Relaxed structures from a DFT study of an adlayer of atomic F on Al/Ni-terminated NiAl(110)

They can include metastable forms and reference structures, such as a clean host or a free molecule. Learned potentials proposed many of the starting structures, and made any amorphous part.

A slab (Al32F10Ni32), relaxed in rev-vdW-DF2 with the first 32 atoms held:
74
Lattice="9.9787 0 0 -3.3262 9.408 0 0 0 22.5" pbc="T T F"
Ni 0 0 6
Al 2.495 0 6
Ni 4.989 0 6
Al 7.484 0 6
Al -0.832 2.352 6
Ni 1.663 2.352 6
Al 4.158 2.352 6
Ni 6.652 2.352 6
Ni -1.663 4.704 6
Al 0.832 4.704 6
Ni 3.326 4.704 6
Al 5.821 4.704 6
Al -2.495 7.056 6
Ni 0 7.056 6
Al 2.495 7.056 6
Ni 4.989 7.056 6
Al 0.832 1.176 8.037
Ni 3.326 1.176 8.037
Al 5.821 1.176 8.037
Ni 8.316 1.176 8.037
Ni 0 3.528 8.037
Al 2.495 3.528 8.037
Ni 4.989 3.528 8.037
Al 7.484 3.528 8.037
Al -0.832 5.88 8.037
Ni 1.663 5.88 8.037
Al 4.158 5.88 8.037
Ni 6.653 5.88 8.037
Ni -1.663 8.232 8.037
Al 0.832 8.232 8.037
Ni 3.326 8.232 8.037
Al 5.821 8.232 8.037
Al 2.484 0.025 9.94
Al 7.457 0.001 9.943
Al 2.543 7.073 9.935
Al 4.149 2.333 9.96
Al 9.076 2.326 9.976
Al -2.469 7.067 9.961
Ni 4.984 0.002 10.134
Ni 9.953 0.011 10.145
Al 0.828 4.704 10.095
Ni 3.314 4.684 10.126
Al 5.803 4.687 10.124
Ni 8.3 4.695 10.069
Ni 0.073 7.09 10.095
Ni 1.58 2.374 10.239
Ni 5.05 7.033 10.222
Ni 6.631 2.44 10.514
Ni 8.192 1.02 11.82
Ni 3.296 1.105 11.819
Ni 1.923 6.075 11.842
Ni -1.596 8.29 11.784
Ni 3.333 8.261 11.825
Ni 4.671 3.325 11.921
Ni -0.274 3.449 11.852
Ni 6.872 5.998 11.874
Al -0.689 5.942 12.125
Al 0.793 1.1 12.385
Al 2.263 3.442 12.449
Al 5.916 8.229 12.421
Al 4.3 5.993 12.453
Al 0.839 8.204 12.482
Al 5.707 1.075 12.553
Al 7.331 3.298 12.919
F 1.743 4.721 13.517
F 4.336 4.632 13.562
F 6.94 4.839 13.621
F -0.041 6.917 13.601
F 9.821 0.118 13.672
F 1.649 2.117 13.663
F -1.099 3.115 13.74
F 5.051 7.21 13.704
F 1.564 9.276 13.811
F 6.373 2.111 13.948

A slab (Al32F10Ni32), relaxed in rev-vdW-DF2 with the first 32 atoms held:
74
Lattice="9.9787 0 0 -3.3262 9.408 0 0 0 22.5" pbc="T T F"
Ni 0 0 6
Al 2.495 0 6
Ni 4.989 0 6
Al 7.484 0 6
Al -0.832 2.352 6
Ni 1.663 2.352 6
Al 4.158 2.352 6
Ni 6.652 2.352 6
Ni -1.663 4.704 6
Al 0.832 4.704 6
Ni 3.326 4.704 6
Al 5.821 4.704 6
Al -2.495 7.056 6
Ni 0 7.056 6
Al 2.495 7.056 6
Ni 4.989 7.056 6
Al 0.832 1.176 8.037
Ni 3.326 1.176 8.037
Al 5.821 1.176 8.037
Ni 8.316 1.176 8.037
Ni 0 3.528 8.037
Al 2.495 3.528 8.037
Ni 4.989 3.528 8.037
Al 7.484 3.528 8.037
Al -0.832 5.88 8.037
Ni 1.663 5.88 8.037
Al 4.158 5.88 8.037
Ni 6.653 5.88 8.037
Ni -1.663 8.232 8.037
Al 0.832 8.232 8.037
Ni 3.326 8.232 8.037
Al 5.821 8.232 8.037
Al 2.495 0 9.925
Al 0.832 4.704 9.934
Al 7.484 -0.001 10.007
Al 4.142 2.371 9.984
Al 9.129 2.384 10.014
Al -2.479 7.037 9.984
Al 2.513 7.024 10.013
Ni 0.004 0.067 10.104
Ni 1.638 2.359 10.137
Ni 6.642 2.362 10.079
Al 5.821 4.704 10.087
Ni 0.025 7.049 10.137
Ni 4.999 7.045 10.078
Ni 1.658 9.341 10.104
Ni 8.22 4.651 10.454
Ni 3.422 4.757 10.456
Ni 3.275 1.116 11.78
Ni 0.094 3.648 11.811
Ni 1.571 5.763 11.812
Ni -1.612 8.293 11.78
Ni 8.199 1.246 11.855
Ni 4.982 3.312 11.909
Ni 6.657 6.096 11.909
Ni 3.441 8.159 11.856
Al 5.787 1.024 12.163
Al 5.854 8.384 12.162
Al 0.856 1.154 12.394
Al 0.807 8.255 12.394
Al 2.488 3.402 12.479
Al -0.825 6.007 12.477
Al 7.647 3.701 12.873
Al 3.993 5.707 12.877
F 5.019 0.021 13.586
F 6.621 9.388 13.586
F 1.458 2.323 13.697
F 8.533 2.401 13.653
F 6.128 3.406 13.679
F 5.515 5.993 13.681
F 3.116 7.011 13.659
F 0.205 7.085 13.697
F 3.24 4.349 13.886
F -1.581 5.06 13.883

A slab (Al32F10Ni32), relaxed in rev-vdW-DF2 with the first 32 atoms held:
74
Lattice="9.9787 0 0 -3.3262 9.408 0 0 0 22.5" pbc="T T F"
Ni 0 0 6
Al 2.495 0 6
Ni 4.989 0 6
Al 7.484 0 6
Al -0.832 2.352 6
Ni 1.663 2.352 6
Al 4.158 2.352 6
Ni 6.652 2.352 6
Ni -1.663 4.704 6
Al 0.832 4.704 6
Ni 3.326 4.704 6
Al 5.821 4.704 6
Al -2.495 7.056 6
Ni 0 7.056 6
Al 2.495 7.056 6
Ni 4.989 7.056 6
Al 0.832 1.176 8.037
Ni 3.326 1.176 8.037
Al 5.821 1.176 8.037
Ni 8.316 1.176 8.037
Ni 0 3.528 8.037
Al 2.495 3.528 8.037
Ni 4.989 3.528 8.037
Al 7.484 3.528 8.037
Al -0.832 5.88 8.037
Ni 1.663 5.88 8.037
Al 4.158 5.88 8.037
Ni 6.653 5.88 8.037
Ni -1.663 8.232 8.037
Al 0.832 8.232 8.037
Ni 3.326 8.232 8.037
Al 5.821 8.232 8.037
Al 2.51 0.001 9.95
Al 0.844 4.689 9.934
Al -0.832 2.384 9.959
Al 4.152 2.352 9.95
Al 2.487 6.989 9.956
Al -2.486 7.082 9.976
Ni 9.952 0.037 10.08
Ni 6.662 2.328 10.146
Ni 1.675 2.357 10.096
Al 5.816 4.68 10.088
Ni 4.993 7.058 10.114
Al 4.152 9.404 10.11
Ni 8.279 4.742 10.194
Ni 0.002 7.055 10.167
Ni 1.707 9.35 10.218
Ni 3.424 4.741 10.488
Ni 3.317 1.154 11.791
Ni 0.033 3.582 11.806
Ni 1.552 5.739 11.809
Ni 6.693 6.046 11.844
Ni 3.257 7.959 11.834
Ni -1.671 8.355 11.82
Ni 8.476 1.411 11.905
Ni 4.924 3.207 11.899
Al 5.83 8.352 12.231
Al 0.867 1.233 12.285
Al -0.869 5.964 12.432
Al 0.743 8.204 12.411
Al 5.785 0.949 12.461
Al 2.453 3.412 12.52
Al 7.582 3.673 12.451
Al 3.987 5.652 12.895
F 7.195 0.888 13.482
F 6.271 3.243 13.539
F 5.583 5.751 13.558
F 1.582 2.217 13.719
F -1.54 4.806 13.713
F 0.097 6.99 13.681
F 3.312 7.061 13.691
F 1.45 9.328 13.694
F 3.18 4.371 13.935
F 5.966 8.516 13.907

A slab (Al32F12Ni32), relaxed in rev-vdW-DF2 with the first 32 atoms held:
76
Lattice="9.9787 0 0 -3.3262 9.408 0 0 0 22.5" pbc="T T F"
Ni 0 0 6
Al 2.495 0 6
Ni 4.989 0 6
Al 7.484 0 6
Al -0.832 2.352 6
Ni 1.663 2.352 6
Al 4.158 2.352 6
Ni 6.652 2.352 6
Ni -1.663 4.704 6
Al 0.832 4.704 6
Ni 3.326 4.704 6
Al 5.821 4.704 6
Al -2.495 7.056 6
Ni 0 7.056 6
Al 2.495 7.056 6
Ni 4.989 7.056 6
Al 0.832 1.176 8.037
Ni 3.326 1.176 8.037
Al 5.821 1.176 8.037
Ni 8.316 1.176 8.037
Ni 0 3.528 8.037
Al 2.495 3.528 8.037
Ni 4.989 3.528 8.037
Al 7.484 3.528 8.037
Al -0.832 5.88 8.037
Ni 1.663 5.88 8.037
Al 4.158 5.88 8.037
Ni 6.653 5.88 8.037
Ni -1.663 8.232 8.037
Al 0.832 8.232 8.037
Ni 3.326 8.232 8.037
Al 5.821 8.232 8.037
Ni 6.646 2.364 9.933
Ni -1.635 4.756 9.927
Ni -0.02 7.037 9.929
Ni 1.619 9.39 9.949
Al -0.834 2.402 9.98
Al 2.447 7.046 9.999
Al 2.458 0.019 10.104
Al 7.411 0.011 10.142
Ni 9.888 0.001 10.129
Ni 1.678 2.394 10.101
Al 0.829 4.732 10.085
Ni 3.327 4.691 10.096
Al 5.825 4.712 10.146
Ni 4.955 7.099 10.122
Al 4.196 2.324 10.247
Al 7.477 7.067 10.202
Ni 7.345 3.692 11.826
Ni 0.438 8.38 11.83
Ni 5.918 1.122 11.906
Ni 8.303 1.433 11.935
Ni -1.041 6.017 11.912
Ni -0.166 3.638 11.973
Ni 1.494 6.042 12.018
Ni 2.968 8.154 12.007
Al 0.784 1.261 12.163
Al 4.019 5.942 12.184
Al 5.65 8.37 12.466
Al 2.182 3.761 12.741
F 5.518 6.592 13.084
F -2.683 9.058 13.078
F 2.199 1.96 13.167
F 3.881 4.36 13.185
Al 8.311 2.919 13.806
Al 6.961 0.349 13.909
F 0.155 8.775 13.883
F -1.27 6.178 13.974
Al 1.562 7.769 13.953
Al 0.173 5.177 14.104
F 5.092 8.783 14.259
F 1.637 4.111 14.492
F 7.448 1.787 14.978
F -0.855 3.917 15.072
F 1.017 6.498 15.12
F 2.56 8.839 15.078

A slab (Al32F12Ni32), relaxed in rev-vdW-DF2 with the first 32 atoms held:
76
Lattice="9.9787 0 0 -3.3262 9.408 0 0 0 22.5" pbc="T T F"
Ni 0 0 6
Al 2.495 0 6
Ni 4.989 0 6
Al 7.484 0 6
Al -0.832 2.352 6
Ni 1.663 2.352 6
Al 4.158 2.352 6
Ni 6.652 2.352 6
Ni -1.663 4.704 6
Al 0.832 4.704 6
Ni 3.326 4.704 6
Al 5.821 4.704 6
Al -2.495 7.056 6
Ni 0 7.056 6
Al 2.495 7.056 6
Ni 4.989 7.056 6
Al 0.832 1.176 8.037
Ni 3.326 1.176 8.037
Al 5.821 1.176 8.037
Ni 8.316 1.176 8.037
Ni 0 3.528 8.037
Al 2.495 3.528 8.037
Ni 4.989 3.528 8.037
Al 7.484 3.528 8.037
Al -0.832 5.88 8.037
Ni 1.663 5.88 8.037
Al 4.158 5.88 8.037
Ni 6.653 5.88 8.037
Ni -1.663 8.232 8.037
Al 0.832 8.232 8.037
Ni 3.326 8.232 8.037
Al 5.821 8.232 8.037
Al 7.497 0.029 9.948
Al -0.829 2.349 9.951
Al 4.148 2.319 9.998
Al 0.839 4.712 9.987
Al 5.801 4.695 9.966
Al -2.487 7.047 9.98
Al 2.501 7.064 10.003
Al -0.825 9.393 9.975
Ni 1.674 2.341 10.199
Ni 3.316 4.714 10.205
Ni 8.29 4.668 10.212
Ni 0.029 7.076 10.191
Ni 4.993 7.061 10.176
Ni -3.298 9.4 10.201
Ni 6.66 2.357 10.308
Ni 1.68 9.394 10.352
Ni 3.268 1.095 11.831
Ni 8.411 1.145 11.803
Ni 0.063 3.434 11.798
Ni 4.94 3.542 11.784
Ni 6.625 5.885 11.785
Ni -1.684 8.217 11.826
Ni 3.467 8.279 11.79
Ni 1.632 5.884 11.856
Al -0.801 5.809 12.264
Al 2.498 3.548 12.434
Al 4.16 5.907 12.421
Al 5.875 8.226 12.45
Al 0.866 1.167 12.476
Al 5.913 1.264 12.545
Al 7.502 3.591 12.534
Al 1.071 8.243 12.789
F 4.81 2.222 13.535
F -1.002 4.293 13.474
F -1.263 6.918 13.527
F 7.349 2.066 13.572
F 6.48 4.607 13.559
F 2.507 9.2 13.642
F -0.048 9.261 13.642
F 0.052 0 13.724
F 1.729 2.377 13.702
F 3.371 4.725 13.659
F 4.974 7.084 13.686
F 1.382 6.828 13.763

A slab (Al32F12Ni32), relaxed in rev-vdW-DF2 with the first 32 atoms held:
76
Lattice="9.9787 0 0 -3.3262 9.408 0 0 0 22.5" pbc="T T F"
Ni 0 0 6
Al 2.495 0 6
Ni 4.989 0 6
Al 7.484 0 6
Al -0.832 2.352 6
Ni 1.663 2.352 6
Al 4.158 2.352 6
Ni 6.652 2.352 6
Ni -1.663 4.704 6
Al 0.832 4.704 6
Ni 3.326 4.704 6
Al 5.821 4.704 6
Al -2.495 7.056 6
Ni 0 7.056 6
Al 2.495 7.056 6
Ni 4.989 7.056 6
Al 0.832 1.176 8.037
Ni 3.326 1.176 8.037
Al 5.821 1.176 8.037
Ni 8.316 1.176 8.037
Ni 0 3.528 8.037
Al 2.495 3.528 8.037
Ni 4.989 3.528 8.037
Al 7.484 3.528 8.037
Al -0.832 5.88 8.037
Ni 1.663 5.88 8.037
Al 4.158 5.88 8.037
Ni 6.653 5.88 8.037
Ni -1.663 8.232 8.037
Al 0.832 8.232 8.037
Ni 3.326 8.232 8.037
Al 5.821 8.232 8.037
Al 7.486 0.016 10.015
Al 4.154 2.333 10.034
Ni 6.658 2.347 10.019
Al -0.83 2.368 10.015
Ni -1.658 4.699 10.019
Al 0.834 4.72 10.015
Al 5.817 4.685 10.034
Al 7.481 7.037 10.034
Ni 0.005 7.051 10.019
Al 2.497 7.072 10.015
Al -0.835 9.389 10.034
Ni 1.668 9.403 10.019
Ni 1.675 2.35 10.191
Ni 3.339 4.702 10.191
Ni 5.002 7.054 10.191
Ni -3.314 9.406 10.191
Ni 3.425 1.044 11.854
Ni 8.276 1.247 11.907
Ni 5.086 3.397 11.855
Ni -0.04 3.6 11.907
Ni 6.75 5.748 11.855
Ni 1.623 5.952 11.907
Ni -1.564 8.1 11.854
Ni 3.286 8.304 11.907
Al 0.786 1.249 12.325
Al 2.449 3.602 12.326
Al 4.112 5.954 12.326
Al 5.775 8.305 12.325
F 5.17 1.851 13.439
F 6.833 4.203 13.439
F -1.483 6.554 13.439
F 0.18 8.907 13.439
F 1.962 2.205 13.533
F 3.624 4.558 13.534
F 5.288 6.91 13.533
F -3.027 9.261 13.533
Al 6.547 0.783 13.563
Al 8.21 3.135 13.563
Al -0.106 5.487 13.563
Al 1.557 7.839 13.563
F 7.47 1.913 14.737
F -0.845 4.265 14.737
F 0.817 6.617 14.737
F 2.481 8.969 14.737

A slab (Al32F12Ni32), relaxed in rev-vdW-DF2 with the first 32 atoms held:
76
Lattice="9.9787 0 0 -3.3262 9.408 0 0 0 22.5" pbc="T T F"
Ni 0 0 6
Al 2.495 0 6
Ni 4.989 0 6
Al 7.484 0 6
Al -0.832 2.352 6
Ni 1.663 2.352 6
Al 4.158 2.352 6
Ni 6.652 2.352 6
Ni -1.663 4.704 6
Al 0.832 4.704 6
Ni 3.326 4.704 6
Al 5.821 4.704 6
Al -2.495 7.056 6
Ni 0 7.056 6
Al 2.495 7.056 6
Ni 4.989 7.056 6
Al 0.832 1.176 8.037
Ni 3.326 1.176 8.037
Al 5.821 1.176 8.037
Ni 8.316 1.176 8.037
Ni 0 3.528 8.037
Al 2.495 3.528 8.037
Ni 4.989 3.528 8.037
Al 7.484 3.528 8.037
Al -0.832 5.88 8.037
Ni 1.663 5.88 8.037
Al 4.158 5.88 8.037
Ni 6.653 5.88 8.037
Ni -1.663 8.232 8.037
Al 0.832 8.232 8.037
Ni 3.326 8.232 8.037
Al 5.821 8.232 8.037
Al 4.172 2.341 9.977
Al -0.829 2.351 9.967
Al 0.834 4.703 9.967
Al 5.835 4.694 9.977
Al -2.48 7.046 9.977
Al 2.497 7.055 9.966
Al -0.817 9.397 9.977
Al 4.16 9.407 9.967
Ni 1.676 2.343 10.184
Ni 3.34 4.694 10.184
Ni 5.003 7.046 10.184
Ni -3.313 9.399 10.184
Ni 6.672 2.339 10.303
Ni -1.644 4.691 10.302
Ni 0.019 7.043 10.303
Ni 1.682 9.395 10.303
Ni 8.406 1.111 11.805
Ni 3.318 1.18 11.794
Ni 0.091 3.465 11.805
Ni 4.981 3.532 11.794
Ni 1.755 5.817 11.805
Ni 6.645 5.884 11.794
Ni -1.671 8.236 11.794
Ni 3.417 8.168 11.805
Al 0.866 1.153 12.45
Al 5.89 1.129 12.539
Al 2.53 3.504 12.45
Al 7.554 3.481 12.539
Al -0.762 5.833 12.54
Al 4.194 5.856 12.45
Al 0.902 8.184 12.54
Al 5.856 8.208 12.451
F 4.72 1.964 13.546
F 6.382 4.316 13.545
F -1.934 6.667 13.547
F -0.271 9.019 13.545
F 7.306 1.895 13.576
F -1.01 4.246 13.576
F 0.653 6.597 13.577
F 2.317 8.951 13.577
F 1.709 2.322 13.704
F 3.372 4.674 13.704
F 5.035 7.026 13.704
F -3.28 9.377 13.704

A slab (Al32F14Ni32), relaxed in rev-vdW-DF2 with the first 32 atoms held:
78
Lattice="9.9787 0 0 -3.3262 9.408 0 0 0 22.5" pbc="T T F"
Ni 0 0 6
Al 2.495 0 6
Ni 4.989 0 6
Al 7.484 0 6
Al -0.832 2.352 6
Ni 1.663 2.352 6
Al 4.158 2.352 6
Ni 6.652 2.352 6
Ni -1.663 4.704 6
Al 0.832 4.704 6
Ni 3.326 4.704 6
Al 5.821 4.704 6
Al -2.495 7.056 6
Ni 0 7.056 6
Al 2.495 7.056 6
Ni 4.989 7.056 6
Al 0.832 1.176 8.037
Ni 3.326 1.176 8.037
Al 5.821 1.176 8.037
Ni 8.316 1.176 8.037
Ni 0 3.528 8.037
Al 2.495 3.528 8.037
Ni 4.989 3.528 8.037
Al 7.484 3.528 8.037
Al -0.832 5.88 8.037
Ni 1.663 5.88 8.037
Al 4.158 5.88 8.037
Ni 6.653 5.88 8.037
Ni -1.663 8.232 8.037
Al 0.832 8.232 8.037
Ni 3.326 8.232 8.037
Al 5.821 8.232 8.037
Al -0.774 2.431 9.916
Al 2.438 6.973 9.924
Al 4.162 2.332 9.966
Al 0.856 4.737 9.988
Al 7.463 7.051 9.967
Al 2.511 0.001 10.062
Ni 6.648 2.341 10.144
Ni 1.688 2.362 10.108
Ni -1.66 4.73 10.107
Ni 3.341 4.688 10.073
Al 5.819 4.718 10.059
Ni -0.019 7.063 10.073
Al 4.136 9.374 10.124
Ni 6.646 9.399 10.144
Ni 4.952 7.072 10.276
Ni 1.691 9.378 10.268
Ni 8.516 1.456 11.724
Ni 4.938 3.426 11.805
Ni -1.736 8.14 11.805
Ni 3.366 1.278 11.851
Ni 0.11 3.681 11.863
Ni 6.735 5.944 11.851
Ni 3.023 7.807 11.868
Ni 1.58 5.76 12.014
Al 0.834 1.267 12.361
Al 7.574 3.557 12.365
Al 6.09 0.865 12.565
Al 5.435 8.379 12.566
F 5.209 5 13.304
Al 3.816 6.063 13.296
Al 1.118 7.972 13.298
F -0.349 8.931 13.309
F 7.723 0.335 13.434
F 6.328 2.469 13.433
F 3.415 2.933 13.387
F -1.694 6.55 13.384
F -3.104 9.136 13.427
Al 1.882 3.777 13.697
Al -0.389 5.385 13.697
F 5.272 0.049 14.039
F 1.245 2.033 13.993
F 8.159 4.205 13.995
F 4.941 7.336 14.041
F 2.98 5.096 14.576
F 0.487 6.858 14.577
F 0.583 4.348 14.889

A slab (Al32F14Ni32), relaxed in rev-vdW-DF2 with the first 32 atoms held:
78
Lattice="9.9787 0 0 -3.3262 9.408 0 0 0 22.5" pbc="T T F"
Ni 0 0 6
Al 2.495 0 6
Ni 4.989 0 6
Al 7.484 0 6
Al -0.832 2.352 6
Ni 1.663 2.352 6
Al 4.158 2.352 6
Ni 6.652 2.352 6
Ni -1.663 4.704 6
Al 0.832 4.704 6
Ni 3.326 4.704 6
Al 5.821 4.704 6
Al -2.495 7.056 6
Ni 0 7.056 6
Al 2.495 7.056 6
Ni 4.989 7.056 6
Al 0.832 1.176 8.037
Ni 3.326 1.176 8.037
Al 5.821 1.176 8.037
Ni 8.316 1.176 8.037
Ni 0 3.528 8.037
Al 2.495 3.528 8.037
Ni 4.989 3.528 8.037
Al 7.484 3.528 8.037
Al -0.832 5.88 8.037
Ni 1.663 5.88 8.037
Al 4.158 5.88 8.037
Ni 6.653 5.88 8.037
Ni -1.663 8.232 8.037
Al 0.832 8.232 8.037
Ni 3.326 8.232 8.037
Al 5.821 8.232 8.037
Al 9.128 2.354 9.949
Ni 0.013 0.03 10.022
Al 2.515 0 10.015
Al 7.529 0.02 10.013
Al 4.146 2.342 9.972
Al 2.465 7.021 10.05
Al -2.478 7.105 10.002
Ni 5.001 7.063 10.034
Ni 1.651 2.33 10.059
Ni 6.626 2.345 10.137
Al 0.814 4.649 10.062
Ni 3.333 4.669 10.062
Al 5.869 4.711 10.097
Ni -1.667 4.729 10.159
Ni -0.016 7.032 10.22
Ni 1.687 9.396 10.157
Ni 3.377 1.209 11.82
Ni 4.891 3.447 11.832
Ni 3.5 8.236 11.844
Ni 8.351 1.318 11.875
Ni -0.099 3.29 11.926
Ni 1.698 5.684 11.92
Ni 6.721 6.132 11.883
Ni -1.701 8.356 11.86
Al 4.148 5.87 12.07
Al 0.958 8.085 12.313
Al -0.803 5.752 12.39
Al 5.942 0.981 12.465
F 1.225 0.332 13.303
F 6.302 4.197 13.311
F 3.336 2.801 13.364
Al 1.745 3.508 13.433
F 4.594 0.029 13.515
Al 7.725 3.197 13.52
F -0.165 7.172 13.492
F 6.436 7.281 13.587
F 4.352 6.031 13.816
Al -0.09 1.395 13.872
F -1.386 4.865 13.871
F 6.395 1.869 13.954
Al 4.827 7.918 14.02
F 1.848 5.081 14.087
F 9.074 0.024 14.644
F 1.168 2.404 14.747
F 8.661 2.504 14.867
F 3.763 8.023 15.305

A slab (Al32F14Ni32), relaxed in rev-vdW-DF2 with the first 32 atoms held:
78
Lattice="9.9787 0 0 -3.3262 9.408 0 0 0 22.5" pbc="T T F"
Ni 0 0 6
Al 2.495 0 6
Ni 4.989 0 6
Al 7.484 0 6
Al -0.832 2.352 6
Ni 1.663 2.352 6
Al 4.158 2.352 6
Ni 6.652 2.352 6
Ni -1.663 4.704 6
Al 0.832 4.704 6
Ni 3.326 4.704 6
Al 5.821 4.704 6
Al -2.495 7.056 6
Ni 0 7.056 6
Al 2.495 7.056 6
Ni 4.989 7.056 6
Al 0.832 1.176 8.037
Ni 3.326 1.176 8.037
Al 5.821 1.176 8.037
Ni 8.316 1.176 8.037
Ni 0 3.528 8.037
Al 2.495 3.528 8.037
Ni 4.989 3.528 8.037
Al 7.484 3.528 8.037
Al -0.832 5.88 8.037
Ni 1.663 5.88 8.037
Al 4.158 5.88 8.037
Ni 6.653 5.88 8.037
Ni -1.663 8.232 8.037
Al 0.832 8.232 8.037
Ni 3.326 8.232 8.037
Al 5.821 8.232 8.037
Al 9.13 2.354 9.948
Ni 0.014 0.03 10.022
Al 2.516 0.001 10.017
Al 7.529 0.019 10.015
Al 4.147 2.342 9.972
Al -2.478 7.106 10.002
Ni 5.001 7.062 10.034
Ni 1.652 2.33 10.058
Ni 6.628 2.344 10.135
Al 0.814 4.648 10.061
Ni 3.334 4.668 10.062
Al 5.869 4.711 10.097
Al 2.465 7.019 10.051
Ni -1.667 4.729 10.159
Ni -0.016 7.032 10.221
Ni 1.688 9.394 10.156
Ni 3.389 1.207 11.822
Ni 4.894 3.447 11.831
Ni 3.501 8.23 11.846
Ni 8.352 1.324 11.874
Ni -0.098 3.291 11.927
Ni 1.697 5.678 11.921
Ni 6.719 6.135 11.884
Ni -1.699 8.355 11.86
Al 4.147 5.866 12.071
Al 0.958 8.079 12.316
Al -0.805 5.75 12.392
Al 5.942 0.975 12.466
F 1.216 0.322 13.304
F 6.295 4.189 13.316
F 3.326 2.784 13.361
Al 1.741 3.503 13.437
F 4.596 0.02 13.519
Al 7.721 3.192 13.522
F -0.163 7.164 13.495
F 6.432 7.272 13.595
F 4.348 6.021 13.818
Al -0.097 1.387 13.873
F -1.391 4.86 13.87
F 6.393 1.861 13.956
Al 4.822 7.905 14.028
F 1.849 5.074 14.095
F 9.062 0.019 14.644
F 1.161 2.395 14.747
F 8.656 2.5 14.869
F 3.769 8.004 15.322

A slab (Al32F15Ni32), relaxed in rev-vdW-DF2 with the first 32 atoms held:
79
Lattice="9.9787 0 0 -3.3262 9.408 0 0 0 22.5" pbc="T T F"
Ni 0 0 6
Al 2.495 0 6
Ni 4.989 0 6
Al 7.484 0 6
Al -0.832 2.352 6
Ni 1.663 2.352 6
Al 4.158 2.352 6
Ni 6.652 2.352 6
Ni -1.663 4.704 6
Al 0.832 4.704 6
Ni 3.326 4.704 6
Al 5.821 4.704 6
Al -2.495 7.056 6
Ni 0 7.056 6
Al 2.495 7.056 6
Ni 4.989 7.056 6
Al 0.832 1.176 8.037
Ni 3.326 1.176 8.037
Al 5.821 1.176 8.037
Ni 8.316 1.176 8.037
Ni 0 3.528 8.037
Al 2.495 3.528 8.037
Ni 4.989 3.528 8.037
Al 7.484 3.528 8.037
Al -0.832 5.88 8.037
Ni 1.663 5.88 8.037
Al 4.158 5.88 8.037
Ni 6.653 5.88 8.037
Ni -1.663 8.232 8.037
Al 0.832 8.232 8.037
Ni 3.326 8.232 8.037
Al 5.821 8.232 8.037
Ni 1.687 2.393 9.873
Ni 8.294 4.564 9.925
Ni 3.264 4.723 9.911
Ni 4.957 7.085 9.934
Ni -3.274 9.28 9.94
Al 2.527 0.007 9.97
Al 7.489 0.004 10.122
Ni 5.03 0.099 10.068
Ni 6.63 2.353 10.086
Al 0.789 4.793 10.118
Al 2.502 7.124 10.143
Al 9.151 2.214 10.216
Al -2.246 6.971 10.153
Al 4.159 2.449 10.259
Al 5.843 4.751 10.291
Ni 0.386 7.697 11.31
Ni 3.275 0.948 11.91
Ni 0.857 1.594 11.919
Ni 2.334 3.47 11.918
Ni 4.215 5.639 11.877
Ni -1.921 8.579 11.928
Ni 8.965 0.165 11.999
F -1.3 4.532 12.002
Ni 1.852 5.824 11.985
Ni 6.096 7.181 11.989
Al 6.576 2.07 12.44
Al 2.034 8.166 13.02
Al -0.345 3.513 13.116
F 6.049 0.467 13.204
Al -0.48 6.889 13.38
F 7.95 2.69 13.475
F 5.407 2.977 13.541
Al 3.895 4.002 13.617
Al 4.803 6.65 13.934
F 8.819 0.178 14.008
F 3.408 0.897 14.002
F -0.287 5.194 14.041
Al 1.902 1.827 14.101
Al 6.949 8.537 14.135
F 3.351 7.664 14.226
F 0.844 7.764 14.344
F 0.398 2.827 14.631
F -1.684 7.325 14.653
F 2.936 3.134 14.915
F 4.499 5.166 14.933
F 1.157 0.44 15.076
F 5.866 7.428 15.167

A slab (Al32F15Ni32), relaxed in rev-vdW-DF2 with the first 32 atoms held:
79
Lattice="9.9787 0 0 -3.3262 9.408 0 0 0 22.5" pbc="T T F"
Ni 0 0 6
Al 2.495 0 6
Ni 4.989 0 6
Al 7.484 0 6
Al -0.832 2.352 6
Ni 1.663 2.352 6
Al 4.158 2.352 6
Ni 6.652 2.352 6
Ni -1.663 4.704 6
Al 0.832 4.704 6
Ni 3.326 4.704 6
Al 5.821 4.704 6
Al -2.495 7.056 6
Ni 0 7.056 6
Al 2.495 7.056 6
Ni 4.989 7.056 6
Al 0.832 1.176 8.037
Ni 3.326 1.176 8.037
Al 5.821 1.176 8.037
Ni 8.316 1.176 8.037
Ni 0 3.528 8.037
Al 2.495 3.528 8.037
Ni 4.989 3.528 8.037
Al 7.484 3.528 8.037
Al -0.832 5.88 8.037
Ni 1.663 5.88 8.037
Al 4.158 5.88 8.037
Ni 6.653 5.88 8.037
Ni -1.663 8.232 8.037
Al 0.832 8.232 8.037
Ni 3.326 8.232 8.037
Al 5.821 8.232 8.037
Ni 1.678 2.316 9.881
Ni 4.933 7.069 9.851
Ni -3.247 9.369 9.947
Ni 6.684 2.357 9.993
Ni 3.227 4.737 9.95
Al 2.381 7.183 10.007
Al -0.72 9.267 9.978
Ni 8.2 4.626 10.092
Al 7.601 0.016 10.19
Al -0.818 2.366 10.215
Al 4.157 2.496 10.204
Al 5.798 4.738 10.161
Al 0.683 4.767 10.267
Al -2.397 6.968 10.258
Ni 5.205 0.34 10.49
Ni 0.653 8.002 11.66
Ni 3.018 1.15 11.808
Ni 4.337 5.868 11.781
Ni 5.812 8.005 11.793
Ni 0.692 1.309 11.859
Ni 2.192 3.441 11.89
Ni 2.018 5.843 11.909
Ni 3.293 8.088 11.952
Ni -1.764 8.531 12.014
Al 6.366 1.331 12.508
Al 7.719 4.568 12.743
F 6.483 3.078 12.876
F -1.056 3.498 13.322
Al 9.403 0.088 13.607
F 7.831 0.978 13.59
Al 0.513 6.534 13.573
F 6.457 5.496 13.715
F -1.125 5.923 13.659
Al 0.446 9.362 13.661
F 5.315 0.835 13.929
F 3.958 3.315 13.91
Al 4.994 6.809 13.886
Al 1.617 1.974 13.966
Al 2.862 4.647 14.075
F 3.559 7.877 14.075
F 0.214 1.16 14.847
F 1.533 5.734 14.823
F 0.429 7.953 14.758
F 5.963 8.073 14.81
F 2.807 0.92 14.857
F 1.766 3.373 15.022
F 4.152 5.617 14.979
